Relaxed crystal structures

Hf3N4 (I-43d), relaxed in PBEsol:
{"group": "I-43d", "cell": {"a": 6.651}, "sites": [["Hf", "12a", 0.375, 0, 0.25], ["N", "16c", 0.0696, 0.0696, 0.0696]]}

LuHf2ON3 (Cmcm), relaxed in r2SCAN:
{"group": "Cmcm", "cell": {"a": 3.141, "b": 10.476, "c": 10.411}, "sites": [["Lu", "4c", 0, 0.3834, 0.25], ["Hf", "8f", 0, 0.1344, 0.0664], ["O", "4c", 0, 0.0364, 0.25], ["N", "4b", 0, 0.5, 0], ["N", "8f", 0, 0.233, 0.6169]]}

LuHfTaN4 (P21/c), relaxed in r2SCAN:
{"group": "P2_1/c", "cell": {"a": 5.373, "b": 10.427, "c": 6.242, "beta": 106.98}, "sites": [["Lu", "4e", 0.7779, 0.2521, 0.9443], ["Ta", "4e", 0.2757, 0.0779, 0.8191], ["Hf", "4e", 0.258, 0.0709, 0.3136], ["N", "4e", 0.0887, 0.2438, 0.7726], ["N", "2a", 0, 0, 0], ["N", "2c", 0, 0, 0.5], ["N", "4e", 0.4736, 0.6151, 0.8583], ["N", "4e", 0.4672, 0.6152, 0.3764]]}

AlHfTaN4 (P21/c), relaxed in r2SCAN:
{"group": "P2_1/c", "cell": {"a": 5.121, "b": 9.95, "c": 5.946, "beta": 106.73}, "sites": [["Hf", "4e", 0.7665, 0.2529, 0.9414], ["Ta", "4e", 0.2548, 0.074, 0.8143], ["Al", "4e", 0.273, 0.069, 0.3206], ["N", "4e", 0.0838, 0.2557, 0.7702], ["N", "2a", 0, 0, 0], ["N", "2c", 0, 0, 0.5], ["N", "4e", 0.451, 0.6121, 0.8615], ["N", "4e", 0.4611, 0.6203, 0.3673]]}

ThHf2N4 (Cmcm), relaxed in r2SCAN:
{"group": "Cmcm", "cell": {"a": 3.259, "b": 10.635, "c": 10.734}, "sites": [["Th", "4c", 0, 0.3904, 0.25], ["Hf", "8f", 0, 0.1339, 0.0669], ["N", "4c", 0, 0.0486, 0.25], ["N", "4b", 0, 0.5, 0], ["N", "8f", 0, 0.2334, 0.6119]]}

LuHfTaN4 (Cmc21), relaxed in r2SCAN:
{"group": "Cmc2_1", "cell": {"a": 3.11, "b": 10.279, "c": 10.433}, "sites": [["Lu", "4a", 0, 0.3881, 0.252], ["Ta", "4a", 0, 0.1296, 0.0784], ["Hf", "4a", 0, 0.1368, 0.4304], ["N", "4a", 0, 0.0446, 0.2486], ["N", "4a", 0, 0.5004, 0.0081], ["N", "4a", 0, 0.2422, 0.6192], ["N", "4a", 0, 0.2272, 0.8896]]}

LuHfTaN4 (P21), relaxed in r2SCAN:
{"group": "P2_1", "cell": {"a": 5.37, "b": 10.415, "c": 3.122, "beta": 106.48}, "sites": [["Lu", "2a", 0.7781, 0.252, 0.3926], ["Ta", "2a", 0.2612, 0.0771, 0.1805], ["Hf", "2a", 0.2728, 0.4292, 0.1316], ["N", "2a", 0.0896, 0.248, 0.0493], ["N", "2a", 0.0003, 0.0068, 0.4939], ["N", "2a", 0.4815, 0.6193, 0.2409], ["N", "2a", 0.4541, 0.8902, 0.2294]]}

LuHfTaN4 (Pnma), relaxed in r2SCAN:
{"group": "Pnma", "cell": {"a": 9.306, "b": 3.141, "c": 11.228}, "sites": [["Lu", "4c", 0.7505, 0.25, 0.6526], ["Ta", "4c", 0.424, 0.25, 0.1105], ["Hf", "4c", 0.4167, 0.25, 0.6056], ["N", "4c", 0.222, 0.25, 0.1824], ["N", "4c", 0.1316, 0.25, 0.4794], ["N", "4c", 0.5116, 0.25, 0.7924], ["N", "4c", 0.4221, 0.25, 0.4167]]}

LuHfTaN4 (P21/c), relaxed in r2SCAN:
{"group": "P2_1/n", "cell": {"a": 11.249, "b": 9.325, "c": 3.153, "beta": 88.8}, "sites": [["Lu", "4e", 0.6532, 0.7507, 0.2579], ["Ta", "4e", 0.111, 0.4233, 0.3044], ["Hf", "4e", 0.6058, 0.4181, 0.243], ["N", "4e", 0.1816, 0.2212, 0.2481], ["N", "4e", 0.4765, 0.1307, 0.2262], ["N", "4e", 0.7912, 0.513, 0.2392], ["N", "4e", 0.4171, 0.4214, 0.2499]]}
